Relaxed surfaces of Nb2N (P-31m)

Miller indices refer to the conventional cell with roughly a = 5.3 Å, c = 5.0 Å. A slab's termination, or an adsorbate's site, needn't be the most stable one. Unless it was free, the lattice is the bulk crystal's, which may come from another functional.

A (0001) slab (18 N and 36 Nb atoms), relaxed in r2SCAN:
54
Lattice="5.3028 0 0 0 9.1847 0 0 0 29.7119" pbc="T T F"
N 5.19 3.023 7.725
N 5.19 6.162 7.725
Nb 0.828 1.527 8.617
Nb 0.796 4.592 8.567
Nb 0.828 7.658 8.617
Nb 3.489 2.967 8.741
Nb 3.489 6.218 8.741
Nb 3.425 0 8.82
N 0.015 0 9.937
N 2.627 4.592 9.882
Nb 1.793 0 11.093
Nb 4.441 1.536 11.128
Nb 1.761 3.068 11.112
Nb 4.408 4.592 11.095
Nb 1.761 6.117 11.112
Nb 4.441 7.649 11.128
N 2.655 1.54 12.364
N 5.301 3.07 12.37
N 5.301 6.115 12.37
N 2.655 7.645 12.364
Nb 3.547 0 13.611
Nb 0.9 1.53 13.622
Nb 3.543 3.058 13.631
Nb 0.875 4.592 13.62
Nb 3.543 6.126 13.631
Nb 0.9 7.654 13.622
N 0.004 0 14.854
N 2.647 4.592 14.858
Nb 1.776 0 16.092
Nb 4.411 1.534 16.081
Nb 1.751 3.062 16.09
Nb 4.407 4.592 16.101
Nb 1.751 6.123 16.09
Nb 4.411 7.651 16.081
N 2.653 1.522 17.342
N 5.299 3.052 17.348
N 5.299 6.132 17.348
N 2.653 7.662 17.342
Nb 3.546 0 18.617
Nb 0.89 1.525 18.6
Nb 3.513 3.056 18.584
Nb 0.858 4.592 18.619
Nb 3.513 6.128 18.584
Nb 0.89 7.66 18.6
N 0.024 0 19.83
N 2.637 4.592 19.775
Nb 4.53 4.592 20.892
Nb 4.465 1.625 20.971
Nb 4.465 7.559 20.971
Nb 1.856 0 21.145
Nb 1.823 3.066 21.095
Nb 1.823 6.119 21.095
N 2.764 1.57 21.987
N 2.764 7.615 21.987

A (10-11) slab (12 N and 24 Nb atoms), relaxed in r2SCAN with the first 15 atoms held:
36
Lattice="5.3028 0 0 2.6514 6.7723 0 0 0 27.7073" pbc="T T F"
Nb 1.766 0.412 11.318
Nb 6.184 3.294 11.892
N 5.303 1.335 12.167
Nb 7.069 6.149 12.44
N 2.651 4.202 12.729
Nb 3.536 2.255 13.018
N 2.651 0.297 13.292
Nb 4.421 5.11 13.567
Nb 0.885 1.219 14.14
Nb 1.766 4.07 14.693
Nb 3.533 0.18 15.267
N 5.303 4.993 15.542
Nb 4.418 3.035 15.816
N 5.303 1.088 16.105
Nb 3.536 5.913 16.393
Nb 4.024 0.906 7.655
Nb 4.317 3.51 8.088
Nb 3.519 6.302 8.631
N 2.602 4.419 8.741
Nb 1.766 2.479 9.086
N 2.631 0.551 9.251
Nb 6.197 5.382 9.57
N 5.304 3.431 9.921
Nb 4.393 1.47 10.234
Nb 3.541 4.313 10.801
N 2.686 3.957 16.672
Nb 1.768 2.002 16.914
Nb 6.207 4.811 17.477
Nb 4.444 1.071 18.108
Nb 3.549 3.838 18.653
N 2.664 1.89 18.943
Nb 4.536 6.665 19.067
N 5.332 4.65 19.504
Nb 6.206 2.676 19.619
Nb 7.139 5.704 19.927
N 5.548 0.719 20.037

A (11-21) slab (30 N and 60 Nb atoms), relaxed in r2SCAN:
90
Lattice="7.2728 0 0 -2.9462 14.2441 0 0 0 26.4805" pbc="T T F"
N 7.257 0.017 7.615
N 0.194 3.803 8.419
N 2.139 6.166 8.404
N -1.254 10.888 8.385
Nb -1.529 13.067 8.403
N 0.66 13.262 8.398
Nb 3.293 1.098 8.615
Nb 5.368 3.688 8.569
Nb -0.019 5.972 8.582
Nb 1.871 8.244 8.557
Nb 3.926 10.745 8.589
Nb 0.401 1.655 8.694
Nb 2.808 13.493 8.689
Nb 2.273 4.074 8.831
Nb 4.249 6.359 8.808
Nb -1.016 8.774 8.808
Nb 0.816 11.179 8.817
N 3.814 2.83 9.707
N 2.345 9.928 9.724
Nb 5.347 1.562 10.666
Nb 0.049 3.932 10.726
Nb 1.964 6.286 10.731
Nb 3.879 8.695 10.722
Nb -1.401 11.041 10.705
Nb 0.501 13.373 10.702
N 0.222 1.764 10.846
N 2.655 13.662 10.842
N 4.128 6.549 10.897
N -1.243 8.871 10.896
Nb -2.484 13.867 11.042
Nb 2.352 2.044 11.084
Nb 4.306 4.398 11.111
Nb -1.012 6.747 11.146
Nb 0.901 9.133 11.112
Nb 2.814 11.519 11.087
N 0.474 5.538 12.105
N -1.001 12.659 12.066
Nb 0.001 1.979 13.018
Nb 2.391 13.842 13.017
Nb 1.964 4.327 13.067
Nb 3.872 6.717 13.066
Nb -1.467 9.09 13.063
Nb 0.484 11.447 13.051
N 2.15 2.177 13.235
N 4.11 4.571 13.245
N 0.686 9.297 13.244
N 2.628 11.695 13.236
Nb 2.388 0.031 13.414
Nb 4.296 2.42 13.413
Nb 2.83 9.544 13.43
Nb 4.781 11.902 13.417
Nb 6.258 4.768 13.463
Nb 0.923 7.149 13.463
N 5.786 1.21 14.375
N 4.315 8.333 14.415
Nb -0.001 0.001 15.335
Nb 1.954 2.35 15.369
Nb 3.908 4.703 15.397
Nb 5.798 7.124 15.439
Nb 0.5 9.472 15.393
Nb 2.413 11.858 15.369
N 2.132 0.198 15.583
N 6.038 4.983 15.635
N 0.659 7.33 15.638
N 4.557 12.12 15.585
Nb 4.295 0.461 15.749
Nb 6.211 2.815 15.755
Nb 0.913 5.185 15.814
Nb 2.813 7.618 15.779
Nb 4.714 9.95 15.775
Nb -0.565 12.297 15.758
N 2.446 3.918 16.773
N 0.969 11.063 16.757
Nb 3.987 2.674 17.65
Nb 2.01 0.388 17.672
Nb 2.497 9.812 17.664
Nb 4.329 12.217 17.672
Nb 5.858 5.092 17.786
Nb 0.505 7.498 17.791
Nb 6.279 0.775 17.898
Nb 0.891 3.059 17.912
Nb 2.967 5.65 17.865
Nb -0.612 10.247 17.892
Nb 1.443 12.747 17.924
N 4.12 0.581 18.077
N 6.066 2.944 18.062
N 2.654 7.73 18.083
Nb 4.843 7.924 18.077
N 4.568 10.103 18.095
N -0.997 6.731 18.865

A (20-21) slab (15 N and 30 Nb atoms), relaxed in r2SCAN:
45
Lattice="5.3028 0 0 2.6514 10.9629 0 0 0 24.8688" pbc="T T F"
Nb 4.362 10.915 7.658
N 5.274 0.87 7.946
Nb 3.618 7.944 8.001
N 5.333 9.107 8.213
Nb 4.315 5 8.259
Nb 3.716 2.068 8.508
N 2.615 6.155 8.497
Nb 7.089 10.109 8.802
Nb 6.229 7.302 9.095
Nb 1.826 4.436 9.512
Nb 0.89 1.47 9.819
N 5.318 5.508 9.996
Nb 4.406 9.548 10.201
N 2.644 2.599 10.276
Nb 3.577 6.652 10.54
N 2.625 10.655 10.721
Nb 4.421 3.716 10.857
Nb 3.507 0.838 11.204
Nb 7.045 8.879 11.581
Nb 6.213 5.988 11.885
N 5.294 10.03 12.116
Nb 1.786 3.075 12.244
N 2.651 7.115 12.434
Nb 0.865 0.193 12.625
N 5.311 4.201 12.753
Nb 4.393 8.243 12.984
Nb 3.56 5.351 13.287
Nb 4.448 2.43 13.664
Nb 6.184 10.515 14.012
N 2.678 3.576 14.148
Nb 7.029 7.579 14.329
N 5.31 0.669 14.593
Nb 6.199 4.683 14.668
N 5.288 8.723 14.873
Nb 1.761 1.798 15.049
Nb 3.476 9.794 15.357
Nb 4.377 6.928 15.774
Nb 3.517 4.121 16.066
Nb 4.238 1.2 16.361
N 2.688 8.075 16.372
Nb 6.29 9.23 16.61
N 5.272 5.124 16.656
N 2.681 2.397 16.923
Nb 1.685 6.286 16.867
Nb 0.941 3.316 17.211

A (10-11) slab (12 N and 24 Nb atoms), relaxed in r2SCAN:
36
Lattice="5.3028 0 0 2.6514 6.7723 0 0 0 27.7277" pbc="T T F"
Nb 7.025 6.683 7.609
N 2.645 0.853 8.14
Nb 3.604 2.745 8.158
Nb 4.502 5.657 8.621
N 5.328 3.695 8.736
Nb 0.922 1.749 9.006
N 2.689 6.536 9.407
Nb 7.075 4.536 9.585
Nb 3.578 0.687 10.237
Nb 4.402 3.526 10.787
Nb 3.553 6.416 11.312
N 2.631 4.455 11.6
Nb 1.739 2.494 11.867
N 2.648 0.548 12.176
Nb 6.195 5.375 12.472
N 5.306 3.427 12.755
Nb 4.398 1.468 13.022
Nb 3.535 4.338 13.586
Nb 1.768 0.408 14.141
Nb 6.207 3.278 14.706
N 5.3 1.319 14.973
Nb 7.062 6.143 15.256
N 2.654 4.198 15.551
Nb 3.564 2.252 15.86
N 2.671 0.291 16.128
Nb 4.401 5.102 16.415
Nb 0.901 1.22 16.94
Nb 1.725 4.059 17.491
Nb 3.53 0.21 18.143
N 5.265 4.983 18.321
Nb 4.381 2.997 18.722
N 5.278 1.051 18.992
Nb 3.452 5.861 19.107
Nb 1.699 2.001 19.57
N 2.658 3.893 19.588
Nb 6.232 4.835 20.118

A (30-32) slab (24 N and 48 Nb atoms), relaxed in r2SCAN:
72
Lattice="5.3028 0 0 0 17.5306 0 0 0 25.2239" pbc="T T F"
Nb 4.401 0.339 7.62
Nb 3.63 3.189 7.651
Nb 4.367 6.169 7.685
N 2.654 1.347 7.968
N 0.038 4.305 8.014
N 2.621 7.04 8.072
Nb 0.939 2.408 8.652
Nb 1.789 5.224 8.724
Nb 1.067 8.17 8.765
Nb 1.651 11.119 8.842
Nb 1.856 17.054 8.791
Nb 0.941 14.097 8.898
N 5.266 12.248 9.221
N 2.67 15.154 9.28
N 0.044 0.531 9.416
Nb 3.561 13.3 9.936
Nb 4.407 4.494 10.048
Nb 3.543 7.413 10.001
Nb 4.471 10.404 10.026
Nb 4.424 16.135 9.954
Nb 3.584 1.601 10.06
N 5.291 8.488 10.579
N 2.658 11.412 10.623
N 2.627 5.545 10.694
Nb 0.916 0.777 11.301
Nb 1.741 3.678 11.344
Nb 0.854 6.628 11.304
Nb 1.763 9.534 11.278
Nb 0.922 12.487 11.299
Nb 1.754 15.381 11.33
N 5.28 16.431 11.931
N 2.653 1.83 11.995
N 5.296 4.762 12.002
Nb 3.521 5.818 12.638
Nb 4.434 8.734 12.586
Nb 3.565 11.66 12.552
Nb 4.387 14.57 12.576
Nb 3.567 17.513 12.648
Nb 4.389 2.892 12.671
N 2.658 9.79 13.222
N 5.301 12.721 13.229
N 2.675 15.651 13.293
Nb 1.729 2.065 13.925
Nb 0.888 5.018 13.946
Nb 1.797 7.924 13.92
Nb 0.911 10.874 13.88
Nb 1.735 13.775 13.923
Nb 0.898 16.701 13.894
N 0.024 9.007 14.53
N 5.296 3.14 14.601
N 2.663 6.064 14.645
Nb 3.483 4.148 15.198
Nb 4.411 7.139 15.223
Nb 3.547 10.058 15.176
Nb 4.37 12.951 15.164
Nb 4.393 1.252 15.288
Nb 3.531 15.947 15.27
N 2.608 14.021 15.808
N 5.284 16.929 15.944
N 2.688 2.304 16.003
Nb 1.71 0.455 16.326
Nb 1 3.433 16.382
Nb 0.796 15.028 16.433
Nb 1.585 6.382 16.459
Nb 0.862 9.327 16.5
Nb 1.712 12.144 16.572
N 0.031 7.512 17.152
N 2.614 10.246 17.21
N 5.3 13.205 17.256
Nb 3.588 8.383 17.539
Nb 4.324 11.362 17.573
Nb 3.553 14.213 17.604

A (30-31) slab (21 N and 42 Nb atoms), relaxed in r2SCAN:
63
Lattice="5.3028 0 0 2.6514 15.6222 0 0 0 25.7628" pbc="T T F"
Nb 1.696 0.43 7.645
N 5.279 1.429 7.82
Nb 3.616 2.465 8.257
Nb 3.634 13.149 8.371
N 5.331 14.345 8.448
Nb 7.076 15.424 8.906
Nb 4.323 10.29 9.005
Nb 1.713 5.176 9.071
N 2.62 11.453 9.101
N 5.289 6.171 9.257
Nb 6.235 12.662 9.54
Nb 0.877 2.236 9.622
Nb 3.721 7.396 9.631
N 2.64 3.432 9.892
Nb 4.423 4.571 10.305
Nb 1.838 9.886 10.331
Nb 4.403 15.042 10.354
N 5.276 0.585 10.737
N 5.324 11.011 10.669
Nb 6.217 6.975 11.008
Nb 3.495 1.787 11.072
Nb 3.58 12.217 11.062
N 2.658 8.162 11.326
Nb 1.775 4.145 11.782
Nb 4.428 9.345 11.752
Nb 7.041 14.56 11.815
N 2.635 0.142 12.196
N 5.298 5.328 12.159
Nb 3.524 6.528 12.459
Nb 6.215 11.734 12.479
Nb 0.858 1.331 12.557
N 2.651 12.922 12.881
Nb 1.793 8.891 13.206
Nb 4.43 3.694 13.304
Nb 4.391 14.11 13.284
N 2.657 4.894 13.604
N 5.32 10.081 13.567
Nb 3.564 11.284 13.948
Nb 3.527 0.877 14.011
Nb 6.179 6.077 13.981
N 5.297 2.06 14.437
Nb 4.46 8.435 14.691
Nb 7.026 13.627 14.7
Nb 1.738 3.247 14.755
N 2.679 9.637 15.026
N 5.282 14.834 15.094
Nb 0.813 0.337 15.432
Nb 6.203 10.802 15.409
Nb 3.532 5.651 15.458
N 5.315 6.79 15.871
Nb 4.233 2.827 16.132
Nb 1.774 7.986 16.141
Nb 4.37 13.183 16.223
N 2.665 4.051 16.506
Nb 0.938 5.046 16.692
N 2.683 14.391 16.662
Nb 6.282 15.554 16.758
Nb 3.529 10.42 16.857
N 5.274 11.499 17.315
Nb 6.972 12.695 17.392
Nb 4.338 7.757 17.506
N 2.675 8.793 17.943
Nb 6.258 9.793 18.118

A (11-21) slab (15 N and 30 Nb atoms), relaxed in r2SCAN with the first 18 atoms held:
45
Lattice="7.2728 0 0 1.4731 7.122 0 0 0 25.5022" pbc="T T F"
Nb 3.424 0.811 10.708
Nb 1.488 3.188 10.708
Nb 6.83 5.562 10.711
N 5.57 0.587 10.9
N 1.703 5.335 10.9
Nb 0.443 0.36 11.089
Nb 5.785 2.734 11.092
Nb 3.849 5.111 11.092
N 1.933 1.574 12.07
Nb 5.355 0.415 13.048
Nb 1.491 5.16 13.048
Nb 3.424 2.788 13.052
N 5.57 2.561 13.24
N 3.636 4.935 13.24
Nb 7.715 2.337 13.432
Nb 5.782 4.709 13.429
Nb 3.851 7.082 13.432
N 7.273 5.922 14.41
N 8.725 7.105 7.64
N 3.61 0.975 8.417
Nb 1.422 1.158 8.425
N 1.686 3.338 8.417
Nb 6.857 3.463 8.607
Nb 4.78 6.013 8.607
Nb 5.75 0.735 8.727
Nb 1.884 5.482 8.727
Nb 3.75 3.053 8.845
N 5.294 4.311 9.727
Nb 0.014 0.011 15.369
Nb 5.373 2.402 15.384
Nb 3.441 4.775 15.384
N 7.519 2.138 15.609
N 3.616 6.93 15.609
Nb 2.399 1.954 15.774
Nb 7.696 4.307 15.767
Nb 5.776 6.664 15.767
N 3.93 3.2 16.783
Nb 7.303 2.06 17.697
Nb 5.468 4.452 17.661
Nb 3.496 6.734 17.697
Nb 4.418 1.506 17.937
Nb 2.37 4.022 17.937
Nb 7.779 6.335 17.921
N 7.55 4.173 18.092
N 5.616 6.549 18.092

A (10-10) slab (18 N and 36 Nb atoms), relaxed in r2SCAN:
54
Lattice="5.3028 0 0 0 9.9546 0 0 0 28.5571" pbc="T T F"
N 0 0 7.466
Nb 1.651 1.102 7.594
Nb 3.652 8.853 7.594
N 2.641 2.491 8.816
N 2.662 7.464 8.816
Nb 4.345 1.262 8.937
Nb 0.958 8.692 8.937
Nb 0.949 3.729 9.073
Nb 4.354 6.226 9.073
Nb 3.504 3.747 10.387
Nb 1.799 6.208 10.387
Nb 1.733 1.238 10.47
N 5.283 2.518 10.456
N 0.02 7.437 10.456
Nb 3.57 8.717 10.47
N 2.651 0 11.986
Nb 4.407 1.251 11.958
Nb 0.863 3.763 11.996
N 2.651 4.977 11.967
Nb 4.44 6.191 11.996
Nb 0.895 8.704 11.958
Nb 1.762 1.232 13.524
N 0.001 2.492 13.514
Nb 3.524 3.739 13.512
Nb 1.778 6.216 13.512
N 5.302 7.463 13.514
Nb 3.54 8.722 13.524
Nb 4.43 1.238 15.045
N 2.651 2.485 15.043
Nb 0.889 3.745 15.033
Nb 4.414 6.21 15.033
N 2.652 7.469 15.043
Nb 0.873 8.716 15.045
N 0 0 16.59
Nb 1.789 1.214 16.561
Nb 3.547 3.727 16.599
N 0 4.977 16.571
Nb 1.756 6.228 16.599
Nb 3.514 8.741 16.561
N 2.671 2.46 18.101
Nb 0.919 3.74 18.087
Nb 4.384 6.215 18.087
N 2.632 7.495 18.101
Nb 4.45 1.231 18.17
Nb 0.853 8.724 18.17
Nb 1.702 1.248 19.484
Nb 3.6 8.706 19.484
Nb 3.61 3.715 19.62
Nb 1.693 6.24 19.62
N 0.011 2.486 19.742
N 5.292 7.468 19.742
Nb 1.001 3.876 20.963
Nb 4.302 6.079 20.963
N 2.651 4.977 21.091

A (2-1-12) slab (18 N and 36 Nb atoms), relaxed in r2SCAN:
54
Lattice="7.2728 0 0 0 9.1847 0 0 0 24.4475" pbc="T T F"
Nb 4.066 0 7.561
Nb 3.759 3.07 7.621
N 5.406 4.592 7.579
Nb 3.759 6.114 7.621
N 1.734 3.003 7.737
N 1.734 6.181 7.737
Nb 6.626 0 8.053
Nb 6.932 3.086 8.062
Nb 6.932 6.099 8.062
Nb 1.886 1.488 9.191
Nb 1.821 4.592 9.18
Nb 1.886 7.696 9.191
N 3.414 0 9.541
N 7.031 1.534 9.498
N 7.031 7.65 9.498
Nb 4.883 1.544 9.826
Nb 4.966 4.592 9.788
Nb 4.883 7.64 9.826
Nb 7.223 0 11.026
Nb 7.254 3.045 11.033
Nb 7.254 6.139 11.033
N 5.113 3.062 11.337
N 1.473 4.592 11.294
N 5.113 6.123 11.337
Nb 2.951 0 11.613
Nb 2.967 3.061 11.568
Nb 2.967 6.123 11.568
Nb 5.335 4.592 12.834
Nb 5.319 1.531 12.879
Nb 5.319 7.654 12.879
N 3.172 1.531 13.111
N 3.172 7.654 13.111
N 6.813 0 13.153
Nb 1.031 1.547 13.415
Nb 1.062 4.592 13.421
Nb 1.031 7.638 13.415
Nb 3.402 3.048 14.621
Nb 3.402 6.137 14.621
Nb 3.32 0 14.659
N 1.255 3.058 14.949
N 4.872 4.592 14.906
N 1.255 6.127 14.949
Nb 6.465 0 15.267
Nb 6.4 3.104 15.256
Nb 6.4 6.081 15.256
Nb 1.354 1.506 16.385
Nb 1.66 4.592 16.395
Nb 1.354 7.678 16.385
N 6.551 1.589 16.71
N 6.551 7.596 16.71
Nb 4.527 1.522 16.826
Nb 4.527 7.663 16.826
N 2.88 0 16.868
Nb 4.22 4.592 16.886

A (20-23) slab (24 N and 48 Nb atoms), relaxed in r2SCAN:
72
Lattice="5.3028 0 0 2.6514 16.9972 0 0 0 25.3018" pbc="T T F"
Nb 6.694 16.916 7.728
Nb 1.875 3.797 7.753
N 2.44 5.757 7.773
Nb 3.415 7.543 8.001
N 2.902 9.663 7.997
Nb 1.871 11.493 8.222
N 2.513 13.474 8.193
Nb 3.426 15.272 8.425
Nb 4.354 2.431 8.569
Nb 6.085 6.401 8.824
Nb 4.515 10.305 9.048
N 5.375 12.225 9.025
Nb 6.114 14.188 9.213
N 5.241 16.218 9.165
Nb 1.669 1.136 9.351
N 2.568 3.134 9.569
Nb 3.46 5.137 9.639
Nb 1.794 8.976 9.77
Nb 3.553 12.832 10.02
Nb 6.997 16.95 10.346
N 5.251 1.913 10.45
Nb 0.804 3.873 10.534
N 5.256 5.826 10.669
Nb 4.397 7.782 10.76
N 5.352 9.731 10.879
Nb 6.247 11.696 11.005
Nb 4.401 15.738 11.164
Nb 3.441 2.626 11.427
Nb 1.755 6.537 11.627
N 2.64 8.516 11.724
Nb 3.547 10.476 11.862
N 2.702 12.475 11.959
Nb 7.092 14.437 12.007
N 2.636 16.415 12.241
Nb 0.826 1.395 12.376
Nb 4.398 5.321 12.552
Nb 6.208 9.254 12.75
Nb 4.477 13.18 12.926
N 5.318 15.158 13.061
Nb 3.514 0.138 13.295
N 2.601 2.1 13.343
Nb 1.756 4.099 13.439
N 2.662 6.059 13.578
Nb 3.548 8.038 13.674
Nb 7.164 11.949 13.875
Nb 3.554 15.835 14.138
Nb 4.359 2.879 14.297
N 5.254 4.844 14.423
Nb 6.208 6.793 14.542
N 5.35 8.75 14.633
Nb 4.499 10.702 14.767
N 5.355 12.662 14.852
Nb 6.26 14.623 14.955
Nb 1.75 1.743 15.282
Nb 3.508 5.599 15.532
Nb 1.842 9.438 15.662
N 2.735 11.441 15.733
Nb 3.634 13.439 15.951
Nb 4.491 0.387 16.089
N 2.714 15.355 16.137
N 5.231 2.35 16.277
Nb 0.788 4.27 16.254
Nb 4.52 8.174 16.478
Nb 6.252 12.144 16.732
Nb 4.528 16.3 16.877
N 2.79 1.101 17.109
Nb 3.432 3.082 17.08
N 2.401 4.912 17.305
Nb 1.888 7.032 17.3
N 2.863 8.818 17.529
Nb 3.427 10.778 17.548
Nb 6.563 14.656 17.574

A (2-1-11) slab (30 N and 60 Nb atoms), relaxed in r2SCAN:
90
Lattice="9.1847 0 0 0 11.2789 0 0 0 26.4805" pbc="T T F"
N 3.005 9.072 7.587
N 6.18 9.072 7.587
N 4.592 1.17 8.416
N 0 6.853 8.414
Nb 3.083 10.881 8.426
Nb 6.102 10.881 8.426
Nb 1.489 5.304 8.52
Nb 4.592 5.338 8.494
Nb 7.696 5.304 8.52
Nb 0 11.241 8.521
Nb 4.592 8.323 8.588
Nb 1.523 8.361 8.731
Nb 7.662 8.361 8.731
Nb 0 2.796 8.788
Nb 3.078 2.685 8.851
Nb 6.107 2.685 8.851
N 3.065 4.63 9.729
N 6.12 4.63 9.729
N 1.513 10.291 9.707
N 7.671 10.291 9.707
Nb 1.539 1.006 10.708
Nb 4.592 0.965 10.691
Nb 7.646 1.006 10.708
Nb 0 6.586 10.688
Nb 3.06 6.625 10.691
Nb 6.125 6.625 10.691
N 4.592 8.131 10.83
N 0 2.522 10.89
Nb 1.535 4.001 11.143
Nb 4.592 3.998 11.119
Nb 7.649 4.001 11.143
Nb 0 9.648 11.081
Nb 3.063 9.632 11.071
Nb 6.122 9.632 11.071
N 3.064 0.294 12.069
N 6.121 0.294 12.069
N 1.538 5.931 12.083
N 7.646 5.931 12.083
Nb 1.52 7.866 13.019
Nb 4.592 7.864 13.016
Nb 7.665 7.866 13.019
Nb 0 2.245 13.057
Nb 3.07 2.227 13.054
Nb 6.114 2.227 13.054
N 0 9.372 13.22
N 4.592 3.747 13.26
Nb 1.522 10.891 13.426
Nb 4.592 10.874 13.423
Nb 7.663 10.891 13.426
Nb 0 5.255 13.465
Nb 3.073 5.253 13.461
Nb 6.112 5.253 13.461
N 1.529 1.546 14.411
N 7.656 1.546 14.411
N 3.054 7.188 14.397
N 6.131 7.188 14.397
Nb 3.057 9.118 15.338
Nb 6.128 9.118 15.338
Nb 1.529 3.487 15.41
Nb 4.592 3.471 15.4
Nb 7.656 3.487 15.41
Nb 0 9.121 15.361
N 4.592 10.597 15.59
N 0 4.988 15.651
Nb 3.053 0.834 15.772
Nb 6.131 0.834 15.772
Nb 0 0.875 15.789
Nb 1.532 6.494 15.79
Nb 4.592 6.533 15.793
Nb 7.652 6.494 15.79
N 3.079 2.828 16.774
N 6.106 2.828 16.774
N 1.527 8.489 16.752
N 7.657 8.489 16.752
Nb 1.515 10.434 17.629
Nb 7.67 10.434 17.629
Nb 3.07 4.758 17.75
Nb 6.115 4.758 17.75
Nb 4.592 10.323 17.692
Nb 0 4.796 17.892
Nb 4.592 1.878 17.96
Nb 0 7.781 17.987
Nb 3.103 7.815 17.961
Nb 6.081 7.815 17.961
N 0 0.67 18.064
Nb 1.509 2.238 18.054
Nb 7.676 2.238 18.054
N 4.592 6.265 18.066
N 1.587 4.047 18.894
N 7.597 4.047 18.894
